Relaxed structures: P21/c Pd7Se2(001) on P4/mmm CoPt(001)

1 cell of Pd7Se2(001) on 4 of CoPt(001), with [100] along [100]; the film is strained by −0.4% and −4.0% in the plane and +3.5% along its normal. The learned potential PET-MAD placed the film on the substrate, for up to three pairs of terminations. DFT then relaxed up to 6 Å on each side of the interface, with the rest of the substrate held and the rest of the film rigid, and the same atoms of each slab alone.

The interface (16 Co, 21 Pd, 16 Pt and 6 Se atoms), relaxed in r2SCAN+rVV10:
59
Lattice="5.3438 0 0 0 5.3438 0 0 0 43.2" pbc="T T F"
Pt 1.336 1.336 7.554
Pt 4.008 1.336 7.554
Pt 1.336 4.008 7.554
Pt 4.008 4.008 7.554
Co 0 0 9.409
Co 2.672 0 9.409
Co 0 2.672 9.409
Co 2.672 2.672 9.409
Pt 1.336 1.336 11.265
Pt 4.008 1.336 11.265
Pt 1.336 4.008 11.265
Pt 4.008 4.008 11.265
Co 0 0 13.12
Co 2.672 0 13.12
Co 0 2.672 13.12
Co 2.672 2.672 13.12
Pt 1.336 1.336 14.976
Pt 4.008 1.336 14.976
Pt 1.336 4.008 14.976
Pt 4.008 4.008 14.976
Co 0.001 0.004 16.82
Co 0.004 2.673 16.822
Co 2.669 2.677 16.822
Co 2.668 5.341 16.822
Pt 1.341 1.337 18.686
Pt 3.998 1.347 18.654
Pt 1.341 4.008 18.681
Pt 4.01 4.006 18.678
Co 2.751 0.013 20.54
Co 5.25 0.096 20.488
Co 5.33 2.604 20.533
Co 2.697 2.657 20.557
Se 1.254 4.012 22.029
Pd 4.002 1.419 22.394
Pd 1.315 1.103 22.464
Pd 4.173 4.101 22.47
Pd 2.209 3.069 24.001
Pd 2.981 0.214 24.592
Se 4.218 2.238 25.2
Pd 0.126 4.357 25.212
Pd 1.11 1.549 25.987
Pd 2.749 3.694 26.626
Pd 4.144 0.678 27.227
Se 1.137 5.181 27.774
Pd 5.078 3.165 28.09
Pd 2.172 1.922 28.618
Pd 2.891 4.613 29.434
Pd 5.314 0.539 29.988
Se 3.898 2.543 30.285
Pd 0.919 3.459 30.878
Pd 2.239 1.118 31.489
Pd 3.815 4.253 32.023
Pd 4.844 1.6 32.527
Se 0.958 4.878 32.962
Pd 2.122 2.826 33.792
Pd 2.892 0.217 34.318
Pd 4.853 3.652 34.544
Pd 0.254 0.985 35.048
Se 3.51 2.065 35.758

The strained slab of P21/c Pd7Se2(001) alone (21 Pd and 6 Se atoms), relaxed in r2SCAN+rVV10:
27
Lattice="5.3438 0 0 0 5.3438 0 0 0 26.88" pbc="T T F"
Se 1.425 4.682 6.524
Pd 3.112 1.028 6.838
Pd 4.631 3.732 7.478
Pd 0.332 0.981 7.934
Pd 2.012 3.162 8.299
Pd 2.988 0.206 9.332
Se 4.158 2.334 9.489
Pd 0.218 4.354 10.066
Pd 1.034 1.65 10.589
Pd 2.789 3.65 11.187
Pd 4.132 0.673 11.877
Se 1.115 5.165 12.361
Pd 5.057 3.149 12.677
Pd 2.151 1.906 13.205
Pd 2.869 4.598 14.022
Pd 5.292 0.524 14.575
Se 3.877 2.527 14.872
Pd 0.898 3.443 15.465
Pd 2.217 1.102 16.076
Pd 3.793 4.237 16.611
Pd 4.822 1.584 17.114
Se 0.936 4.862 17.549
Pd 2.1 2.811 18.379
Pd 2.87 0.201 18.906
Pd 4.832 3.636 19.132
Pd 0.233 0.969 19.635
Se 3.489 2.049 20.345

The interface (16 Co, 21 Pd, 16 Pt and 6 Se atoms), relaxed in r2SCAN+rVV10:
59
Lattice="5.3438 0 0 0 5.3438 0 0 0 40.96" pbc="T T F"
Pt 1.336 1.336 6.545
Pt 4.008 1.336 6.545
Pt 1.336 4.008 6.545
Pt 4.008 4.008 6.545
Co 0 0 8.401
Co 2.672 0 8.401
Co 0 2.672 8.401
Co 2.672 2.672 8.401
Pt 1.336 1.336 10.256
Pt 4.008 1.336 10.256
Pt 1.336 4.008 10.256
Pt 4.008 4.008 10.256
Co 0 0 12.112
Co 2.672 0 12.112
Co 0 2.672 12.112
Co 2.672 2.672 12.112
Pt 1.336 1.336 13.968
Pt 4.008 1.336 13.968
Pt 1.336 4.008 13.968
Pt 4.008 4.008 13.968
Co 5.341 0.004 15.814
Co 2.678 2.676 15.817
Co 5.339 2.675 15.814
Co 2.676 5.341 15.816
Pt 1.34 1.341 17.663
Pt 4 1.344 17.66
Pt 1.34 4.009 17.665
Pt 4.014 4.008 17.694
Co 2.696 0.021 19.528
Co 5.283 0.103 19.508
Co 5.342 2.584 19.539
Co 2.696 2.656 19.534
Se 1.295 4.038 20.987
Pd 3.907 1.359 21.344
Pd 4.206 4.013 21.465
Pd 1.214 1.183 21.662
Pd 2.147 3.339 23.117
Se 3.243 0.281 23.563
Pd 4.784 2.3 23.753
Pd 0.183 4.941 24.175
Pd 1.858 1.585 25.053
Pd 3.264 3.974 25.605
Se 0.223 3.138 26.087
Pd 4.171 1.089 26.467
Pd 1.265 5.189 26.995
Pd 1.984 2.537 27.812
Pd 4.407 3.807 28.365
Se 2.991 0.466 28.662
Pd 5.31 1.236 29.144
Pd 1.336 4.265 29.828
Pd 3.057 2.26 30.424
Pd 3.889 4.948 30.948
Se 5.329 2.894 31.451
Pd 1.138 0.794 31.73
Pd 2.1 3.707 32.722
Pd 3.85 1.572 33.059
Pd 4.884 4.301 33.489
Pd 1.07 1.47 34.258
Se 2.831 5.199 34.501

The strained slab of P21/c Pd7Se2(001) alone (21 Pd and 6 Se atoms), relaxed in r2SCAN+rVV10:
27
Lattice="5.3438 0 0 0 5.3438 0 0 0 26.88" pbc="T T F"
Se 0.702 2.695 6.563
Pd 3.897 1.578 7.2
Pd 4.656 4.215 7.794
Pd 1.208 0.805 7.986
Pd 2.06 3.368 8.55
Se 3.182 0.175 9.252
Pd 4.644 2.147 9.761
Pd 0.366 4.772 10.291
Pd 1.887 1.691 10.824
Pd 3.18 4.079 11.293
Se 0.193 3.091 12.028
Pd 4.173 1.113 12.326
Pd 1.268 5.213 12.855
Pd 1.986 2.561 13.671
Pd 4.409 3.831 14.224
Se 2.994 0.491 14.521
Pd 5.312 1.261 15.004
Pd 1.338 4.29 15.687
Pd 3.059 2.285 16.283
Pd 3.891 4.972 16.807
Se 5.331 2.918 17.311
Pd 1.14 0.819 17.589
Pd 2.102 3.732 18.582
Pd 3.853 1.597 18.919
Pd 4.886 4.326 19.348
Pd 1.073 1.494 20.118
Se 2.833 5.224 20.36

The interface (16 Co, 21 Pd, 16 Pt and 6 Se atoms), relaxed in r2SCAN+rVV10:
59
Lattice="5.3438 0 0 0 5.3438 0 0 0 43.2" pbc="T T F"
Co 0 0 7.291
Co 2.672 0 7.291
Co 0 2.672 7.291
Co 2.672 2.672 7.291
Pt 1.336 1.336 9.147
Pt 4.008 1.336 9.147
Pt 1.336 4.008 9.147
Pt 4.008 4.008 9.147
Co 0 0 11.002
Co 2.672 0 11.002
Co 0 2.672 11.002
Co 2.672 2.672 11.002
Pt 1.336 1.336 12.858
Pt 4.008 1.336 12.858
Pt 1.336 4.008 12.858
Pt 4.008 4.008 12.858
Co 0 0 14.714
Co 2.672 0 14.714
Co 0 2.672 14.714
Co 2.672 2.672 14.714
Pt 1.346 1.337 16.571
Pt 4.016 1.335 16.56
Pt 1.339 4.009 16.559
Pt 4.01 4.007 16.565
Co 0.011 -0.001 18.427
Co 0.004 2.685 18.445
Co 2.683 2.681 18.444
Co 2.696 5.336 18.449
Pt 1.335 1.331 20.192
Pt 4.022 1.329 20.238
Pt 1.344 4.017 20.246
Pt 4.039 4.02 20.247
Pd 2.736 2.727 22.163
Se 1.037 0.92 22.631
Pd 4.126 5.332 22.702
Pd 5.071 2.704 23.583
Pd 1.821 4.443 24.007
Pd 2.579 1.651 24.683
Pd 5.073 0.435 25.436
Se 3.732 3.736 25.424
Pd 0.74 3.027 26.188
Pd 2.273 5.24 26.786
Pd 3.69 2.192 27.392
Se 0.68 1.35 27.958
Pd 4.621 4.679 28.274
Pd 1.716 3.435 28.802
Pd 2.434 0.783 29.619
Pd 4.857 2.053 30.172
Se 3.442 4.056 30.469
Pd 0.463 4.973 31.062
Pd 1.782 2.631 31.673
Pd 3.359 0.423 32.208
Pd 4.387 3.113 32.711
Se 0.501 1.047 33.146
Pd 1.665 4.34 33.976
Pd 2.435 1.73 34.502
Pd 4.397 5.165 34.729
Pd 5.141 2.498 35.232
Se 3.054 3.578 35.942
